Relaxed structures from a DFT study of an adlayer of CHC on Co/Si-terminated CoSi2(110)

They can include metastable forms and reference structures, such as a clean host or a free molecule. Learned potentials proposed many of the starting structures, and made any amorphous part.

A slab (C12Co30H6Si60), relaxed in rev-vdW-DF2 with the first 54 atoms held:
108
Lattice="11.3475 0 0 -3.7825 10.6985 0 0 0 25" pbc="T T F"
Co 0 0 6
Si 6.935 0.446 6
Si 9.456 1.337 6
Co 5.043 1.783 6
Si 0.63 2.229 6
Si 3.152 3.12 6
Co -1.261 3.566 6
Si 5.674 4.012 6
Si 8.195 4.904 6
Co 3.783 5.349 6
Si -0.63 5.795 6
Si 1.891 6.687 6
Co -2.522 7.132 6
Si 4.413 7.578 6
Si 6.935 8.47 6
Co 2.522 8.915 6
Si -1.891 9.361 6
Si 0.63 10.253 6
Si 1.261 0.446 7.891
Co 8.195 0.892 7.891
Si 3.783 1.337 7.891
Si 6.304 2.229 7.891
Co 1.891 2.675 7.891
Si 8.826 3.12 7.891
Si 0 4.012 7.891
Co 6.935 4.458 7.891
Si 2.522 4.904 7.891
Si 5.043 5.795 7.891
Co 0.63 6.241 7.891
Si 7.565 6.687 7.891
Si -1.261 7.578 7.891
Co 5.674 8.024 7.891
Si 1.261 8.47 7.891
Si 3.782 9.361 7.891
Co -0.63 9.807 7.891
Si 6.304 10.253 7.891
Co 0 0 9.783
Si 6.935 0.446 9.783
Si 9.456 1.337 9.783
Co 5.043 1.783 9.783
Si 0.63 2.229 9.783
Si 3.152 3.12 9.783
Co -1.261 3.566 9.783
Si 5.674 4.012 9.783
Si 8.195 4.904 9.783
Co 3.783 5.349 9.783
Si -0.63 5.795 9.783
Si 1.891 6.687 9.783
Co -2.522 7.132 9.783
Si 4.413 7.578 9.783
Si 6.935 8.47 9.783
Co 2.522 8.915 9.783
Si -1.891 9.361 9.783
Si 0.63 10.253 9.783
Si 1.265 0.463 11.644
Si 3.781 1.301 11.635
Si 2.523 4.92 11.634
Si 5.043 5.801 11.635
Si 7.571 6.691 11.627
Si -1.257 7.579 11.634
Co 8.18 0.886 11.731
Si 6.262 2.247 11.672
Co 1.9 2.696 11.656
Si 8.834 3.16 11.682
Si -0.02 3.984 11.654
Co 0.64 6.222 11.706
Co 5.681 8.055 11.724
Si 1.276 8.505 11.68
Si 3.767 9.333 11.663
Co -0.65 9.764 11.686
Si 6.332 10.292 11.666
Co 6.931 4.447 11.761
Si 0.575 2.261 13.447
Si 6.867 0.449 13.492
Si 9.518 1.355 13.482
Si 3.117 3.077 13.537
Si 5.58 4.076 13.543
Si 8.218 5.021 13.511
Co 3.764 5.388 13.528
Si -0.612 5.743 13.501
Si 1.886 6.775 13.495
Co -2.505 7.19 13.54
Si 4.393 7.519 13.481
Si 7.021 8.441 13.497
Si 0.636 10.281 13.495
Co 0.089 0.076 13.582
Co 4.931 1.801 13.589
Co -1.247 3.553 13.623
Co 2.492 8.982 13.629
Si -1.844 9.512 13.654
C 6.492 1.735 14.705
C 2.624 4.376 14.706
C -0.963 7.074 14.674
C 6.516 9.71 14.679
C 9.773 0.21 14.998
C 2.262 5.63 15.022
C 3.915 8.367 15.027
C 5.952 2.913 15.059
C 8.684 4.145 15.052
C -1.511 8.229 15.086
C 9.594 3.487 15.639
C 3.043 9.099 15.593
H 9.611 0.563 16.026
H 2.261 6.077 16.026
H 5.702 3.244 16.073
H -1.799 8.494 16.11
H 10.022 3.075 16.54
H 2.691 9.614 16.477

A slab (C16Co30H8Si60), relaxed in rev-vdW-DF2 with the first 54 atoms held:
114
Lattice="11.3475 0 0 -3.7825 10.6985 0 0 0 25" pbc="T T F"
Co 0 0 6
Si 6.935 0.446 6
Si 9.456 1.337 6
Co 5.043 1.783 6
Si 0.63 2.229 6
Si 3.152 3.12 6
Co -1.261 3.566 6
Si 5.674 4.012 6
Si 8.195 4.904 6
Co 3.783 5.349 6
Si -0.63 5.795 6
Si 1.891 6.687 6
Co -2.522 7.132 6
Si 4.413 7.578 6
Si 6.935 8.47 6
Co 2.522 8.915 6
Si -1.891 9.361 6
Si 0.63 10.253 6
Si 1.261 0.446 7.891
Co 8.195 0.892 7.891
Si 3.783 1.337 7.891
Si 6.304 2.229 7.891
Co 1.891 2.675 7.891
Si 8.826 3.12 7.891
Si 0 4.012 7.891
Co 6.935 4.458 7.891
Si 2.522 4.904 7.891
Si 5.043 5.795 7.891
Co 0.63 6.241 7.891
Si 7.565 6.687 7.891
Si -1.261 7.578 7.891
Co 5.674 8.024 7.891
Si 1.261 8.47 7.891
Si 3.782 9.361 7.891
Co -0.63 9.807 7.891
Si 6.304 10.253 7.891
Co 0 0 9.783
Si 6.935 0.446 9.783
Si 9.456 1.337 9.783
Co 5.043 1.783 9.783
Si 0.63 2.229 9.783
Si 3.152 3.12 9.783
Co -1.261 3.566 9.783
Si 5.674 4.012 9.783
Si 8.195 4.904 9.783
Co 3.783 5.349 9.783
Si -0.63 5.795 9.783
Si 1.891 6.687 9.783
Co -2.522 7.132 9.783
Si 4.413 7.578 9.783
Si 6.935 8.47 9.783
Co 2.522 8.915 9.783
Si -1.891 9.361 9.783
Si 0.63 10.253 9.783
Si 0.01 3.988 11.627
Si 2.511 4.928 11.627
Si 3.793 9.337 11.627
Si 6.294 10.277 11.627
Si 1.24 0.407 11.657
Co 8.198 0.9 11.704
Si 3.815 1.312 11.67
Si 6.272 2.254 11.67
Co 1.889 2.667 11.703
Si 8.847 3.159 11.657
Co 6.934 4.458 11.742
Si 5.022 5.756 11.657
Co 0.633 6.249 11.704
Si 7.597 6.661 11.67
Si -1.293 7.604 11.67
Co 5.671 8.015 11.704
Si 1.282 8.508 11.657
Co -0.631 9.807 11.742
Si 6.928 0.457 13.471
Si 9.468 1.458 13.461
Si 0.618 2.108 13.46
Si 3.158 3.109 13.471
Si 5.616 4.065 13.543
Si 8.253 4.851 13.543
Si -0.637 5.807 13.471
Si 1.903 6.808 13.46
Si 4.401 7.457 13.461
Si 6.941 8.459 13.471
Si -1.949 9.414 13.544
Si 0.687 10.2 13.543
Co -1.212 3.642 13.579
Co 3.733 5.274 13.579
Co 2.571 8.991 13.579
Co 7.516 10.624 13.579
Co 5.043 1.783 13.661
Co -2.522 7.133 13.661
C 3.355 1.788 14.681
C 6.731 1.779 14.681
C -0.834 7.128 14.682
C 7.138 7.137 14.681
C 9.837 0.501 14.972
C 3.835 0.59 15.03
C 6.25 2.976 15.029
C 0.25 3.066 14.971
C 2.271 5.85 14.971
C 7.618 5.94 15.029
C -1.316 8.324 15.03
C 4.033 8.416 14.97
C -0.561 3.875 15.519
C 3.082 5.04 15.518
C 3.224 9.228 15.517
C 6.868 10.393 15.52
H 3.954 0.212 16.056
H 6.129 3.353 16.056
H 7.74 5.562 16.056
H -1.438 8.701 16.057
H -0.819 4.462 16.39
H 3.338 4.452 16.389
H 2.968 9.817 16.387
H 7.128 9.808 16.391

A slab (C16Co30H8Si60), relaxed in rev-vdW-DF2 with the first 54 atoms held:
114
Lattice="11.3475 0 0 -3.7825 10.6985 0 0 0 25" pbc="T T F"
Co 0 0 6
Si 6.935 0.446 6
Si 9.456 1.337 6
Co 5.043 1.783 6
Si 0.63 2.229 6
Si 3.152 3.12 6
Co -1.261 3.566 6
Si 5.674 4.012 6
Si 8.195 4.904 6
Co 3.783 5.349 6
Si -0.63 5.795 6
Si 1.891 6.687 6
Co -2.522 7.132 6
Si 4.413 7.578 6
Si 6.935 8.47 6
Co 2.522 8.915 6
Si -1.891 9.361 6
Si 0.63 10.253 6
Si 1.261 0.446 7.891
Co 8.195 0.892 7.891
Si 3.783 1.337 7.891
Si 6.304 2.229 7.891
Co 1.891 2.675 7.891
Si 8.826 3.12 7.891
Si 0 4.012 7.891
Co 6.935 4.458 7.891
Si 2.522 4.904 7.891
Si 5.043 5.795 7.891
Co 0.63 6.241 7.891
Si 7.565 6.687 7.891
Si -1.261 7.578 7.891
Co 5.674 8.024 7.891
Si 1.261 8.47 7.891
Si 3.782 9.361 7.891
Co -0.63 9.807 7.891
Si 6.304 10.253 7.891
Co 0 0 9.783
Si 6.935 0.446 9.783
Si 9.456 1.337 9.783
Co 5.043 1.783 9.783
Si 0.63 2.229 9.783
Si 3.152 3.12 9.783
Co -1.261 3.566 9.783
Si 5.674 4.012 9.783
Si 8.195 4.904 9.783
Co 3.783 5.349 9.783
Si -0.63 5.795 9.783
Si 1.891 6.687 9.783
Co -2.522 7.132 9.783
Si 4.413 7.578 9.783
Si 6.935 8.47 9.783
Co 2.522 8.915 9.783
Si -1.891 9.361 9.783
Si 0.63 10.253 9.783
Si -0.004 4.011 11.642
Si 2.509 4.934 11.633
Si 7.549 6.649 11.607
Si 3.79 9.348 11.625
Si 6.304 10.277 11.636
Si 1.244 0.412 11.655
Co 8.208 0.907 11.711
Si 3.812 1.316 11.666
Si 6.275 2.244 11.67
Co 1.883 2.679 11.704
Si 8.866 3.165 11.669
Co 6.943 4.438 11.743
Si 5.035 5.752 11.654
Co 0.621 6.252 11.748
Si -1.292 7.587 11.665
Co 5.658 8.029 11.692
Si 1.279 8.5 11.661
Co -0.63 9.813 11.728
Si 9.504 1.447 13.45
Si 6.933 0.449 13.468
Si 0.648 2.102 13.481
Si 3.173 3.108 13.461
Si 5.64 4.049 13.546
Si 1.934 6.783 13.464
Co 8.748 7.099 13.523
Si 4.414 7.459 13.463
Si 6.934 8.471 13.462
Si 0.697 10.2 13.527
Co -1.18 3.641 13.603
Si 8.273 4.841 13.552
Co 3.772 5.268 13.573
Si -0.66 5.897 13.593
Co 2.577 8.984 13.576
Si -1.933 9.412 13.562
Co 7.54 10.622 13.6
Co 5.047 1.772 13.663
C 7.148 7.107 14.627
C -1.258 8.052 14.583
C 3.35 1.777 14.667
C 6.735 1.76 14.687
C 9.853 0.51 14.98
C 3.816 0.573 15.016
C 6.265 2.959 15.036
C 0.263 3.078 14.978
C 2.336 5.83 14.976
C 7.644 5.933 15.031
C 4.033 8.413 14.974
C -0.433 7.128 15.065
C -0.541 3.911 15.509
C 3.154 5.025 15.52
C 3.223 9.227 15.518
C 6.897 10.432 15.549
H 0.258 7.166 15.916
H 3.91 0.182 16.04
H 6.163 3.348 16.06
H 7.794 5.617 16.076
H 3.426 4.441 16.388
H -0.78 4.501 16.384
H 2.971 9.822 16.385
H 7.189 9.88 16.432

A slab (C16Co30H8Si60), relaxed in rev-vdW-DF2 with the first 54 atoms held:
114
Lattice="11.3475 0 0 -3.7825 10.6985 0 0 0 25" pbc="T T F"
Co 0 0 6
Si 6.935 0.446 6
Si 9.456 1.337 6
Co 5.043 1.783 6
Si 0.63 2.229 6
Si 3.152 3.12 6
Co -1.261 3.566 6
Si 5.674 4.012 6
Si 8.195 4.904 6
Co 3.783 5.349 6
Si -0.63 5.795 6
Si 1.891 6.687 6
Co -2.522 7.132 6
Si 4.413 7.578 6
Si 6.935 8.47 6
Co 2.522 8.915 6
Si -1.891 9.361 6
Si 0.63 10.253 6
Si 1.261 0.446 7.891
Co 8.195 0.892 7.891
Si 3.783 1.337 7.891
Si 6.304 2.229 7.891
Co 1.891 2.675 7.891
Si 8.826 3.12 7.891
Si 0 4.012 7.891
Co 6.935 4.458 7.891
Si 2.522 4.904 7.891
Si 5.043 5.795 7.891
Co 0.63 6.241 7.891
Si 7.565 6.687 7.891
Si -1.261 7.578 7.891
Co 5.674 8.024 7.891
Si 1.261 8.47 7.891
Si 3.782 9.361 7.891
Co -0.63 9.807 7.891
Si 6.304 10.253 7.891
Co 0 0 9.783
Si 6.935 0.446 9.783
Si 9.456 1.337 9.783
Co 5.043 1.783 9.783
Si 0.63 2.229 9.783
Si 3.152 3.12 9.783
Co -1.261 3.566 9.783
Si 5.674 4.012 9.783
Si 8.195 4.904 9.783
Co 3.783 5.349 9.783
Si -0.63 5.795 9.783
Si 1.891 6.687 9.783
Co -2.522 7.132 9.783
Si 4.413 7.578 9.783
Si 6.935 8.47 9.783
Co 2.522 8.915 9.783
Si -1.891 9.361 9.783
Si 0.63 10.253 9.783
Si 1.243 0.42 11.619
Si 8.818 3.129 11.633
Si -0.011 4.03 11.635
Si 2.51 4.936 11.642
Si 3.807 9.316 11.624
Si 6.291 10.269 11.624
Co 8.184 0.875 11.701
Si 3.817 1.334 11.669
Si 6.274 2.258 11.668
Co 1.885 2.669 11.676
Co 6.919 4.465 11.722
Si 5.018 5.76 11.651
Si 7.635 6.654 11.681
Si -1.273 7.596 11.672
Co 5.706 7.997 11.708
Si 1.288 8.507 11.666
Co -0.628 9.831 11.73
Co 0.628 6.259 11.791
Si 0.63 2.056 13.436
Si 4.415 7.481 13.448
Si 6.923 0.475 13.479
Si 9.459 1.408 13.47
Si 3.148 3.143 13.456
Co 10.075 3.555 13.533
Si 5.622 4.08 13.543
Si 8.26 4.871 13.482
Si 1.915 6.819 13.531
Si 7.01 8.446 13.453
Si -1.956 9.486 13.511
Si 0.706 10.23 13.521
Co 3.75 5.302 13.586
Si -0.56 5.776 13.644
Co 2.582 9.011 13.576
Co 7.518 10.617 13.563
Co 5.043 1.815 13.657
Co -2.408 7.081 13.69
C 3.33 1.806 14.649
C 0.296 3.34 14.625
C 6.724 1.798 14.688
C 7.192 7.168 14.719
C -1.299 8.459 14.828
C 4.076 8.465 14.946
C 9.852 0.469 14.988
C 3.836 0.62 15.001
C 6.264 3.002 15.032
C -0.138 4.531 15.049
C 7.672 5.967 15.025
C 2.412 5.935 15.062
C -0.868 7.281 15.148
C 3.295 9.311 15.484
C 3.295 5.189 15.588
C 6.96 10.468 15.558
H 3.942 0.233 16.025
H 7.819 5.545 16.029
H 6.164 3.391 16.057
H -0.282 4.807 16.104
H -0.491 6.843 16.073
H 3.071 9.92 16.35
H 7.342 9.964 16.434
H 3.651 4.66 16.461

A slab (C16Co30H8Si60), relaxed in rev-vdW-DF2 with the first 54 atoms held:
114
Lattice="11.3475 0 0 -3.7825 10.6985 0 0 0 25" pbc="T T F"
Co 0 0 6
Si 6.935 0.446 6
Si 9.456 1.337 6
Co 5.043 1.783 6
Si 0.63 2.229 6
Si 3.152 3.12 6
Co -1.261 3.566 6
Si 5.674 4.012 6
Si 8.195 4.904 6
Co 3.783 5.349 6
Si -0.63 5.795 6
Si 1.891 6.687 6
Co -2.522 7.132 6
Si 4.413 7.578 6
Si 6.935 8.47 6
Co 2.522 8.915 6
Si -1.891 9.361 6
Si 0.63 10.253 6
Si 1.261 0.446 7.891
Co 8.195 0.892 7.891
Si 3.783 1.337 7.891
Si 6.304 2.229 7.891
Co 1.891 2.675 7.891
Si 8.826 3.12 7.891
Si 0 4.012 7.891
Co 6.935 4.458 7.891
Si 2.522 4.904 7.891
Si 5.043 5.795 7.891
Co 0.63 6.241 7.891
Si 7.565 6.687 7.891
Si -1.261 7.578 7.891
Co 5.674 8.024 7.891
Si 1.261 8.47 7.891
Si 3.782 9.361 7.891
Co -0.63 9.807 7.891
Si 6.304 10.253 7.891
Co 0 0 9.783
Si 6.935 0.446 9.783
Si 9.456 1.337 9.783
Co 5.043 1.783 9.783
Si 0.63 2.229 9.783
Si 3.152 3.12 9.783
Co -1.261 3.566 9.783
Si 5.674 4.012 9.783
Si 8.195 4.904 9.783
Co 3.783 5.349 9.783
Si -0.63 5.795 9.783
Si 1.891 6.687 9.783
Co -2.522 7.132 9.783
Si 4.413 7.578 9.783
Si 6.935 8.47 9.783
Co 2.522 8.915 9.783
Si -1.891 9.361 9.783
Si 0.63 10.253 9.783
Si 6.321 2.233 11.614
Si 2.511 4.915 11.627
Si -1.245 7.583 11.614
Si 6.293 10.264 11.627
Si 1.237 0.422 11.657
Co 8.2 0.896 11.713
Si 3.81 1.316 11.652
Co 1.887 2.671 11.746
Si 8.834 3.17 11.668
Si -0.015 3.984 11.658
Co 6.925 4.474 11.714
Si 5.019 5.771 11.657
Co 0.635 6.245 11.713
Si 7.592 6.666 11.652
Co 5.67 8.02 11.746
Si 1.269 8.519 11.668
Si 3.767 9.333 11.658
Co -0.64 9.824 11.714
Si 6.89 0.414 13.467
Si 9.433 1.417 13.485
Co 5.088 1.767 13.521
Si 0.581 2.111 13.464
Si 3.197 3.048 13.506
Si 5.629 4.082 13.515
Si -0.675 5.764 13.467
Si 1.867 6.766 13.485
Co -2.478 7.116 13.521
Si 4.364 7.46 13.465
Si 6.979 8.397 13.506
Si -1.936 9.432 13.515
Co -1.256 3.586 13.6
Si 8.218 4.855 13.618
Co 3.725 5.238 13.611
Co 2.526 8.935 13.6
Si 0.653 10.204 13.618
Co 7.507 10.588 13.611
C 3.454 1.627 14.612
C 6.301 2.805 14.607
C 7.236 6.976 14.612
C -1.264 8.155 14.607
C 9.788 0.372 14.941
C 2.222 5.721 14.94
C 6.747 1.605 14.985
C 0.168 2.986 15.019
C -0.819 6.955 14.986
C 3.95 8.335 15.019
C 3.456 0.376 15.06
C 7.239 5.725 15.06
C 2.929 4.765 15.414
C 6.713 10.116 15.415
C -0.767 3.635 15.588
C 3.015 8.985 15.588
H 6.747 5.3 15.945
H -0.818 10.649 15.945
H 6.927 1.266 16.016
H -0.639 6.615 16.016
H 3.092 4.119 16.267
H 6.879 9.471 16.269
H -1.162 4.06 16.501
H 2.621 9.41 16.501

A slab (C18Co30H9Si60), relaxed in rev-vdW-DF2 with the first 54 atoms held:
117
Lattice="11.3475 0 0 -3.7825 10.6985 0 0 0 25" pbc="T T F"
Co 0 0 6
Si 6.935 0.446 6
Si 9.456 1.337 6
Co 5.043 1.783 6
Si 0.63 2.229 6
Si 3.152 3.12 6
Co -1.261 3.566 6
Si 5.674 4.012 6
Si 8.195 4.904 6
Co 3.783 5.349 6
Si -0.63 5.795 6
Si 1.891 6.687 6
Co -2.522 7.132 6
Si 4.413 7.578 6
Si 6.935 8.47 6
Co 2.522 8.915 6
Si -1.891 9.361 6
Si 0.63 10.253 6
Si 1.261 0.446 7.891
Co 8.195 0.892 7.891
Si 3.783 1.337 7.891
Si 6.304 2.229 7.891
Co 1.891 2.675 7.891
Si 8.826 3.12 7.891
Si 0 4.012 7.891
Co 6.935 4.458 7.891
Si 2.522 4.904 7.891
Si 5.043 5.795 7.891
Co 0.63 6.241 7.891
Si 7.565 6.687 7.891
Si -1.261 7.578 7.891
Co 5.674 8.024 7.891
Si 1.261 8.47 7.891
Si 3.782 9.361 7.891
Co -0.63 9.807 7.891
Si 6.304 10.253 7.891
Co 0 0 9.783
Si 6.935 0.446 9.783
Si 9.456 1.337 9.783
Co 5.043 1.783 9.783
Si 0.63 2.229 9.783
Si 3.152 3.12 9.783
Co -1.261 3.566 9.783
Si 5.674 4.012 9.783
Si 8.195 4.904 9.783
Co 3.783 5.349 9.783
Si -0.63 5.795 9.783
Si 1.891 6.687 9.783
Co -2.522 7.132 9.783
Si 4.413 7.578 9.783
Si 6.935 8.47 9.783
Co 2.522 8.915 9.783
Si -1.891 9.361 9.783
Si 0.63 10.253 9.783
Si 1.243 0.473 11.645
Si 3.781 1.352 11.601
Si 6.309 2.209 11.616
Si 8.811 3.089 11.609
Si -0.007 3.982 11.638
Si 7.565 6.733 11.637
Si -1.239 7.543 11.63
Si 1.256 8.46 11.64
Co -0.639 9.807 11.637
Co 1.912 2.694 11.703
Co 6.926 4.473 11.653
Si 2.563 4.915 11.69
Si 5.013 5.809 11.677
Si 3.724 9.353 11.704
Si 6.345 10.236 11.697
Co 8.207 0.871 11.792
Co 0.637 6.219 11.764
Co 5.65 8.031 11.799
Si 5.694 3.912 13.44
Si 8.226 5.003 13.367
Si 6.806 0.465 13.501
Co 5.032 1.812 13.55
Si 0.594 2.254 13.466
Si 3.221 3.107 13.465
Co 10.061 3.451 13.527
Si -0.654 5.621 13.499
Si 7.056 8.405 13.54
Si -1.829 9.307 13.473
Si 0.513 10.437 13.474
Co -2.464 7.144 13.573
Co 2.37 8.898 13.646
Co -3.692 10.695 13.629
Si 9.335 1.264 13.739
Co 3.8 5.388 13.706
Si 1.776 6.669 13.651
Si 4.462 7.61 13.686
C 1.836 0.033 14.579
C 8.46 3.769 14.637
C 0.609 9.078 14.625
C 5.56 5.189 14.68
C 2.129 5.254 14.755
C 3.929 8.942 14.814
C 6.147 10.648 14.827
C 1.289 1.201 14.942
C 2.647 4.066 15.024
C 1.047 7.908 15.036
C 8.79 2.581 15.102
C -1.169 6.435 15.058
C 5.191 6.379 15.087
C 6.714 9.472 15.089
C 3.374 10.112 15.08
C 4.995 1.848 15.415
C -2.121 7.082 15.595
H 1.125 1.546 15.974
H 2.846 3.603 16.002
H 3.031 10.541 16.034
H 8.808 2.235 16.14
H 5.233 6.825 16.087
H 1.121 7.51 16.053
H 7.078 9.139 16.072
H -2.552 7.505 16.493
C 4.965 1.869 16.645
H 4.947 1.896 17.715

A slab (C18Co30H9Si60), relaxed in rev-vdW-DF2 with the first 54 atoms held:
117
Lattice="11.3475 0 0 -3.7825 10.6985 0 0 0 25" pbc="T T F"
Co 0 0 6
Si 6.935 0.446 6
Si 9.456 1.337 6
Co 5.043 1.783 6
Si 0.63 2.229 6
Si 3.152 3.12 6
Co -1.261 3.566 6
Si 5.674 4.012 6
Si 8.195 4.904 6
Co 3.783 5.349 6
Si -0.63 5.795 6
Si 1.891 6.687 6
Co -2.522 7.132 6
Si 4.413 7.578 6
Si 6.935 8.47 6
Co 2.522 8.915 6
Si -1.891 9.361 6
Si 0.63 10.253 6
Si 1.261 0.446 7.891
Co 8.195 0.892 7.891
Si 3.783 1.337 7.891
Si 6.304 2.229 7.891
Co 1.891 2.675 7.891
Si 8.826 3.12 7.891
Si 0 4.012 7.891
Co 6.935 4.458 7.891
Si 2.522 4.904 7.891
Si 5.043 5.795 7.891
Co 0.63 6.241 7.891
Si 7.565 6.687 7.891
Si -1.261 7.578 7.891
Co 5.674 8.024 7.891
Si 1.261 8.47 7.891
Si 3.782 9.361 7.891
Co -0.63 9.807 7.891
Si 6.304 10.253 7.891
Co 0 0 9.783
Si 6.935 0.446 9.783
Si 9.456 1.337 9.783
Co 5.043 1.783 9.783
Si 0.63 2.229 9.783
Si 3.152 3.12 9.783
Co -1.261 3.566 9.783
Si 5.674 4.012 9.783
Si 8.195 4.904 9.783
Co 3.783 5.349 9.783
Si -0.63 5.795 9.783
Si 1.891 6.687 9.783
Co -2.522 7.132 9.783
Si 4.413 7.578 9.783
Si 6.935 8.47 9.783
Co 2.522 8.915 9.783
Si -1.891 9.361 9.783
Si 0.63 10.253 9.783
Si 8.834 3.159 11.629
Si 0.012 3.975 11.629
Si 2.505 4.914 11.618
Si 1.269 8.502 11.645
Si 3.79 9.336 11.629
Si 1.238 0.41 11.675
Co 8.221 0.892 11.665
Si 3.819 1.309 11.665
Si 6.292 2.248 11.652
Co 1.879 2.646 11.728
Co 6.936 4.465 11.726
Si 5.023 5.772 11.658
Co 0.622 6.242 11.677
Si 7.587 6.682 11.684
Si -1.305 7.602 11.671
Si 6.339 10.257 11.667
Co 5.672 8.033 11.754
Co -0.648 9.809 11.752
Si 9.446 1.505 13.428
Si -0.663 5.785 13.422
Si 1.894 6.775 13.428
Si 6.963 0.419 13.456
Si 0.628 2.147 13.527
Si 3.176 3.095 13.47
Si 5.619 4.057 13.519
Si 8.242 4.832 13.526
Si 4.373 7.45 13.488
Si 0.704 10.207 13.526
Co 5.084 1.778 13.622
Co -1.234 3.633 13.561
Co 3.73 5.255 13.565
Si 6.833 8.487 13.615
Co 2.545 8.959 13.565
Si -1.902 9.377 13.574
Co 8.795 7.139 13.672
Co -3.715 10.667 13.748
C 6.793 1.782 14.619
C 9.515 0.242 14.681
C 3.433 1.797 14.684
C -0.826 7.08 14.651
C 7.134 7.061 14.698
C 2.24 5.799 14.933
C 3.93 0.604 15.014
C 6.259 2.953 14.988
C 0.24 3.165 14.99
C 7.629 5.871 15.03
C -1.206 8.299 15.027
C 3.873 8.303 15.034
C 6.171 9.771 15.058
C 0.951 0.229 15.382
C -0.647 3.88 15.541
C 3.011 4.943 15.469
C 2.945 8.982 15.575
H 4.078 0.227 16.036
H 6.096 3.295 16.021
H -1.237 8.713 16.044
H 6.263 9.312 16.041
H 7.749 5.481 16.052
H 3.224 4.325 16.33
H -0.985 4.438 16.403
H 2.552 9.456 16.464
C 1.245 0.316 16.572
H 1.524 0.456 17.597

A slab (C18Co30H9Si60), relaxed in rev-vdW-DF2 with the first 54 atoms held:
117
Lattice="11.3475 0 0 -3.7825 10.6985 0 0 0 25" pbc="T T F"
Co 0 0 6
Si 6.935 0.446 6
Si 9.456 1.337 6
Co 5.043 1.783 6
Si 0.63 2.229 6
Si 3.152 3.12 6
Co -1.261 3.566 6
Si 5.674 4.012 6
Si 8.195 4.904 6
Co 3.783 5.349 6
Si -0.63 5.795 6
Si 1.891 6.687 6
Co -2.522 7.132 6
Si 4.413 7.578 6
Si 6.935 8.47 6
Co 2.522 8.915 6
Si -1.891 9.361 6
Si 0.63 10.253 6
Si 1.261 0.446 7.891
Co 8.195 0.892 7.891
Si 3.783 1.337 7.891
Si 6.304 2.229 7.891
Co 1.891 2.675 7.891
Si 8.826 3.12 7.891
Si 0 4.012 7.891
Co 6.935 4.458 7.891
Si 2.522 4.904 7.891
Si 5.043 5.795 7.891
Co 0.63 6.241 7.891
Si 7.565 6.687 7.891
Si -1.261 7.578 7.891
Co 5.674 8.024 7.891
Si 1.261 8.47 7.891
Si 3.782 9.361 7.891
Co -0.63 9.807 7.891
Si 6.304 10.253 7.891
Co 0 0 9.783
Si 6.935 0.446 9.783
Si 9.456 1.337 9.783
Co 5.043 1.783 9.783
Si 0.63 2.229 9.783
Si 3.152 3.12 9.783
Co -1.261 3.566 9.783
Si 5.674 4.012 9.783
Si 8.195 4.904 9.783
Co 3.783 5.349 9.783
Si -0.63 5.795 9.783
Si 1.891 6.687 9.783
Co -2.522 7.132 9.783
Si 4.413 7.578 9.783
Si 6.935 8.47 9.783
Co 2.522 8.915 9.783
Si -1.891 9.361 9.783
Si 0.63 10.253 9.783
Si 1.24 0.493 11.646
Si 3.775 1.36 11.6
Si 6.317 2.208 11.609
Si 8.824 3.09 11.632
Si -0.01 3.998 11.633
Si -1.245 7.548 11.633
Si 1.252 8.474 11.638
Co -0.646 9.812 11.643
Co 8.2 0.838 11.748
Co 1.906 2.714 11.707
Co 6.949 4.453 11.675
Si 2.566 4.929 11.691
Si 5.031 5.8 11.675
Si 7.577 6.724 11.661
Si 3.725 9.332 11.699
Si 6.349 10.241 11.691
Co 0.64 6.238 11.757
Co 5.66 8.028 11.803
Si 8.241 4.989 13.415
Si 6.794 0.453 13.46
Co 5.031 1.812 13.542
Si 0.599 2.299 13.483
Si 3.223 3.111 13.469
Co 10.066 3.495 13.545
Si 5.706 3.91 13.453
Si -0.647 5.651 13.501
Si -1.853 9.343 13.467
Si 0.52 10.434 13.469
Co 0.082 0.046 13.625
Si 1.788 6.675 13.643
Co -2.472 7.186 13.59
Si 7.042 8.449 13.553
Si 9.31 1.295 13.665
Co 3.81 5.39 13.707
Si 4.472 7.607 13.685
Co 2.37 8.89 13.65
C 1.815 0.057 14.59
C 0.623 9.099 14.648
C 8.708 2.688 14.669
C 5.56 5.184 14.697
C 9.905 0.036 14.831
C 2.138 5.269 14.753
C 3.943 8.955 14.789
C 1.314 1.241 14.955
C 8.509 3.969 14.997
C 2.657 4.082 15.028
C -1.159 6.5 15.042
C 3.406 10.134 15.048
C 5.202 6.381 15.094
C 1.063 7.931 15.052
C 6.704 9.561 15.085
C 4.988 1.836 15.407
C -2.084 7.196 15.576
H 1.164 1.596 15.985
H 2.862 3.623 16.007
H 8.54 4.418 15.998
H 3.095 10.584 16.002
H 5.243 6.834 16.09
H 1.134 7.509 16.058
H 7.086 9.243 16.067
H -2.446 7.687 16.47
C 4.957 1.854 16.637
H 4.946 1.865 17.708
